Relaxed surfaces of Hg5Hf9C8 (P-3m1)

Miller indices refer to the conventional cell with roughly a = 3.3 Å, c = 74.2 Å. A slab's termination, or an adsorbate's site, needn't be the most stable one. Unless it was free, the lattice is the bulk crystal's, which may come from another functional.

A (0001) slab (16 C, 18 Hf and 10 Hg atoms), relaxed in r2SCAN with the first 40 atoms held:
44
Lattice="3.2936 0 0 -1.6468 2.8524 0 0 0 86.7411" pbc="T T F"
Hg 0 0 13.318
Hg 0 0 16.118
Hf 0 1.902 18.46
C 1.647 0.951 19.597
Hf 0 0 21.061
C 0 1.902 22.326
Hf 1.647 0.951 23.696
C 0 0 25.009
Hf 0 1.902 26.354
C 1.647 0.951 27.683
Hf 0 0 29.021
C 0 1.902 30.355
Hf 1.647 0.951 31.687
C 0 0 33.029
Hf 0 1.902 34.343
C 1.647 0.951 35.713
Hf 0 0 36.976
C 0 1.902 38.443
Hf 1.647 0.951 39.578
Hg 0 0 41.974
Hg 0 0 44.767
Hf 0 1.902 47.163
C 1.647 0.951 48.298
Hf 0 0 49.765
C 0 1.902 51.028
Hf 1.647 0.951 52.398
C 0 0 53.712
Hf 0 1.902 55.054
C 1.647 0.951 56.386
Hf 0 0 57.72
C 0 1.902 59.058
Hf 1.647 0.951 60.387
C 0 0 61.732
Hf 0 1.902 63.045
C 1.647 0.951 64.415
Hf 0 0 65.68
C 0 1.902 67.145
Hf 1.647 0.951 68.281
Hg 0 0 70.623
Hg 0 0 73.424
Hg 0 0 7.308
Hg 0 0 10.392
Hg 0 0 76.349
Hg 0 0 79.434

A (01-17) slab (64 C, 72 Hf and 40 Hg atoms), relaxed in r2SCAN with the first 68 atoms held:
176
Lattice="3.2936 0 0 -1.6468 77.2996 0 0 0 25.9622" pbc="T T F"
Hf 0 62.82 10.947
C 0 69.838 11.039
Hf 1.647 7.002 11.109
Hg 1.647 43.846 11.099
C 1.647 13.927 11.225
Hg 0 76.439 11.243
C 1.647 50.403 11.315
Hf 1.647 20.816 11.352
Hg 0 31.828 11.36
Hf 1.647 57.422 11.406
Hf 0 1.699 11.542
C 1.647 64.362 11.519
C 0 8.517 11.688
Hf 1.647 71.18 11.664
Hf 0 15.457 11.801
Hg 1.647 41.051 11.847
C 0 22.476 11.892
Hf 0 52.063 11.855
C 0 58.952 11.981
Hg 0 73.74 11.964
Hg 0 29.033 12.107
Hf 0 65.877 12.098
C 1.647 3.041 12.168
Hf 1.647 10.059 12.26
C 1.647 17.002 12.372
C 1.647 53.531 12.447
Hf 1.647 23.82 12.517
Hg 1.647 38.226 12.602
Hf 1.647 60.49 12.554
Hf 0 4.704 12.707
C 1.647 67.446 12.663
C 0 11.592 12.834
Hg 0 26.327 12.831
Hf 0 18.515 12.951
Hf 0 55.1 13.011
Hg 0 47.288 13.131
C 0 62.024 13.128
C 1.647 6.17 13.299
Hf 0 68.912 13.255
Hf 1.647 13.126 13.408
Hg 1.647 35.39 13.36
Hf 1.647 49.796 13.445
C 1.647 20.085 13.516
C 1.647 56.614 13.591
Hf 1.647 63.557 13.703
C 1.647 70.575 13.795
Hf 0 7.739 13.864
Hg 0 44.583 13.855
C 0 14.664 13.981
Hg 1.647 77.175 13.998
Hf 0 21.553 14.107
Hg 1.647 32.565 14.116
C 0 51.14 14.07
Hf 0 58.159 14.162
Hf 1.647 2.435 14.298
C 0 65.099 14.274
C 1.647 9.254 14.443
Hf 0 71.917 14.42
Hf 1.647 16.194 14.556
C 1.647 23.213 14.648
Hg 0 41.788 14.602
Hf 1.647 52.8 14.61
C 1.647 59.689 14.737
Hg 1.647 74.477 14.72
C 0 3.778 14.923
Hg 1.647 29.77 14.863
Hf 1.647 66.614 14.854
Hf 0 10.796 15.015
Hg 0 45.985 7.306
Hf 0 53.758 7.682
C 0 60.848 7.797
Hf 0 67.574 7.911
C 1.647 4.946 7.997
Hg 1.647 34.303 8.042
C 1.647 55.085 8.047
Hf 1.647 11.817 8.08
Hg 0 43.255 8.088
Hf 1.647 48.364 8.061
C 1.647 18.901 8.21
Hf 1.647 62.143 8.251
C 1.647 69.057 8.32
Hg 1.647 75.719 8.345
Hf 0 6.256 8.401
C 0 13.141 8.449
C 0 49.679 8.505
Hf 0 20.11 8.626
Hg 1.647 31.21 8.659
Hf 0 56.722 8.769
C 0 63.695 8.79
Hf 1.647 0.926 8.885
Hf 0 70.472 8.929
C 1.647 7.841 8.974
Hg 1.647 73.012 9.104
Hf 1.647 14.766 9.17
C 1.647 21.812 9.202
Hg 0 40.497 9.155
Hf 1.647 51.237 9.192
C 1.647 58.116 9.239
Hg 1.647 28.315 9.331
C 0 2.181 9.406
Hf 1.647 65.115 9.394
Hf 0 9.243 9.566
C 0 16.159 9.634
C 0 52.817 9.621
Hf 0 59.761 9.715
Hf 0 23.059 9.757
Hg 0 37.57 9.771
Hf 1.647 3.963 9.867
C 0 66.719 9.87
C 1.647 10.881 9.998
Hg 1.647 25.604 9.995
Hf 1.647 17.793 10.11
Hg 1.647 46.512 10.331
Hf 1.647 54.341 10.326
C 1.647 61.301 10.355
C 0 5.439 10.528
Hf 1.647 68.203 10.538
Hf 0 12.392 10.726
Hg 0 34.754 10.741
Hf 0 49.011 10.717
C 0 19.341 10.757
C 0 55.88 10.809
C 0 17.736 15.153
Hf 0 24.605 15.245
Hg 0 38.862 15.221
C 0 54.275 15.205
Hf 0 61.223 15.236
Hf 1.647 5.413 15.424
C 0 68.176 15.434
C 1.647 12.315 15.607
Hf 1.647 19.275 15.636
Hg 1.647 27.104 15.632
Hf 1.647 55.823 15.852
Hg 1.647 48.012 15.967
C 1.647 62.734 15.964
C 0 6.897 16.093
Hf 1.647 69.653 16.095
Hf 0 13.855 16.247
Hg 0 36.046 16.191
Hf 0 50.557 16.205
C 0 20.799 16.341
C 0 57.457 16.328
Hf 0 64.373 16.396
Hf 1.647 8.501 16.569
Hg 1.647 45.301 16.631
C 0 71.435 16.556
C 1.647 15.499 16.723
Hf 1.647 22.379 16.771
Hg 0 33.119 16.807
C 1.647 51.804 16.76
Hf 1.647 58.849 16.792
Hg 1.647 0.604 16.859
Hf 0 3.144 17.034
C 1.647 65.775 16.989
Hf 1.647 72.69 17.077
C 0 9.921 17.172
Hf 0 16.894 17.194
Hg 1.647 42.406 17.303
Hf 0 53.506 17.336
C 0 23.936 17.457
C 0 60.475 17.513
C 1.647 4.559 17.643
Hf 0 67.359 17.561
Hg 0 75.196 17.617
Hf 1.647 11.473 17.711
C 1.647 54.715 17.752
C 1.647 18.531 17.915
Hf 1.647 25.252 17.901
Hg 0 30.361 17.874
Hg 1.647 39.313 17.921
Hf 1.647 61.799 17.882
C 1.647 68.669 17.965
Hf 0 6.042 18.051
C 0 12.767 18.165
Hf 0 19.858 18.28
Hg 0 27.631 18.656

A (01-17) slab (64 C, 72 Hf and 40 Hg atoms), relaxed in r2SCAN with the first 67 atoms held:
176
Lattice="3.2936 0 0 -1.6468 77.2996 0 0 0 25.9051" pbc="T T F"
Hf 0 62.82 11.007
C 0 69.838 11.099
Hf 1.647 7.002 11.169
Hg 1.647 43.846 11.159
C 1.647 13.927 11.285
Hg 0 76.439 11.303
Hf 1.647 20.816 11.412
Hg 0 31.828 11.42
C 1.647 50.403 11.375
Hf 1.647 57.422 11.466
Hf 0 1.699 11.602
C 1.647 64.362 11.579
C 0 8.517 11.748
Hf 1.647 71.18 11.724
Hf 0 15.457 11.861
Hg 1.647 41.051 11.907
Hf 0 52.063 11.915
C 0 22.476 11.952
C 0 58.952 12.041
Hg 0 73.74 12.024
C 1.647 3.041 12.228
Hg 0 29.033 12.167
Hf 0 65.877 12.158
Hf 1.647 10.059 12.32
C 1.647 17.002 12.432
C 1.647 53.531 12.507
Hf 1.647 23.82 12.577
Hf 1.647 60.49 12.614
Hg 1.647 38.226 12.662
C 1.647 67.446 12.723
Hf 0 4.704 12.767
C 0 11.592 12.894
Hg 0 26.327 12.891
Hf 0 18.515 13.011
Hf 0 55.1 13.071
Hg 0 47.288 13.192
C 0 62.024 13.188
Hf 0 68.912 13.315
C 1.647 6.17 13.359
Hg 1.647 35.39 13.42
Hf 1.647 13.126 13.468
Hf 1.647 49.796 13.505
C 1.647 20.085 13.576
C 1.647 56.614 13.651
Hf 1.647 63.557 13.763
Hf 0 7.739 13.924
Hg 0 44.583 13.915
C 1.647 70.575 13.855
C 0 14.664 14.041
C 0 51.14 14.13
Hg 1.647 77.175 14.058
Hf 0 21.553 14.167
Hg 1.647 32.565 14.176
Hf 0 58.159 14.222
C 0 65.099 14.335
Hf 1.647 2.435 14.358
C 1.647 9.254 14.503
Hf 0 71.917 14.48
Hf 1.647 16.194 14.616
C 1.647 23.213 14.708
Hg 0 41.788 14.662
Hf 1.647 52.8 14.67
C 1.647 59.689 14.797
Hg 1.647 74.477 14.78
Hg 1.647 29.77 14.923
Hf 1.647 66.614 14.914
C 0 3.778 14.983
Hg 0 45.989 7.366
Hf 0 17.163 7.662
Hf 0 53.758 7.742
C 0 60.848 7.857
Hf 0 67.573 7.971
C 1.647 4.946 8.058
Hf 1.647 11.768 8.139
C 1.647 18.566 8.074
Hg 1.647 34.137 8.146
Hg 0 43.26 8.134
Hf 1.647 48.364 8.123
C 1.647 55.086 8.107
Hf 1.647 62.143 8.311
C 1.647 69.056 8.379
Hg 1.647 75.719 8.406
Hf 0 6.256 8.46
C 0 13.133 8.537
C 0 49.68 8.566
Hf 0 20.09 8.745
Hg 1.647 31.083 8.768
Hf 0 56.722 8.829
C 0 63.695 8.85
Hf 1.647 0.926 8.945
C 1.647 7.839 9.031
Hf 0 70.471 8.988
Hf 1.647 14.709 9.185
C 1.647 21.674 9.207
Hg 0 40.514 9.214
Hg 1.647 73.01 9.162
Hf 1.647 51.237 9.251
C 1.647 58.117 9.3
Hg 1.647 28.216 9.402
C 0 2.181 9.466
Hf 1.647 65.115 9.454
Hf 0 9.243 9.617
C 0 16.246 9.616
C 0 52.817 9.681
Hf 0 23.007 9.793
Hg 0 37.591 9.836
Hf 0 59.761 9.775
Hf 1.647 3.963 9.928
C 0 66.719 9.93
Hg 1.647 25.512 10.01
C 1.647 10.881 10.077
Hf 1.647 17.789 10.315
Hg 1.647 46.512 10.391
Hf 1.647 54.341 10.386
C 1.647 61.301 10.415
C 0 5.44 10.589
Hf 1.647 68.203 10.598
Hf 0 12.374 10.785
C 0 19.344 10.8
Hg 0 34.771 10.794
Hf 0 49.011 10.778
C 0 55.88 10.869
Hf 0 10.813 15.039
C 0 17.75 15.189
Hf 0 24.609 15.328
Hg 0 38.85 15.279
C 0 54.275 15.265
Hf 0 61.223 15.296
Hf 1.647 5.411 15.484
C 0 68.176 15.494
C 1.647 12.307 15.649
Hg 1.647 27.104 15.718
Hf 1.647 19.277 15.828
Hf 1.647 55.823 15.912
Hg 1.647 48.012 16.024
C 1.647 62.734 16.024
C 0 6.899 16.153
Hf 1.647 69.653 16.155
Hf 0 13.866 16.287
C 0 20.933 16.327
Hg 0 36.025 16.256
Hf 0 50.557 16.266
C 0 57.457 16.388
Hf 0 64.373 16.456
Hf 1.647 8.505 16.62
C 0 71.436 16.616
C 1.647 15.409 16.748
Hg 1.647 45.301 16.685
Hf 1.647 22.32 16.799
C 1.647 51.805 16.819
Hg 1.647 0.605 16.92
Hg 0 33.089 16.869
Hf 1.647 58.849 16.853
C 1.647 65.775 17.049
Hf 0 3.144 17.093
Hf 1.647 72.69 17.137
C 0 9.925 17.22
Hf 0 16.908 17.292
Hg 1.647 42.411 17.365
Hf 0 53.506 17.396
C 0 23.933 17.524
C 0 60.475 17.573
Hf 0 67.359 17.622
C 1.647 4.561 17.702
Hf 1.647 11.465 17.75
C 1.647 18.211 17.738
Hg 0 75.196 17.677
C 1.647 54.715 17.811
Hf 1.647 61.799 17.942
Hf 1.647 25.226 17.974
Hg 0 30.34 17.971
Hg 1.647 39.319 17.97
C 1.647 68.669 18.025
Hf 0 6.042 18.11
C 0 12.741 18.237
Hg 0 27.604 18.745
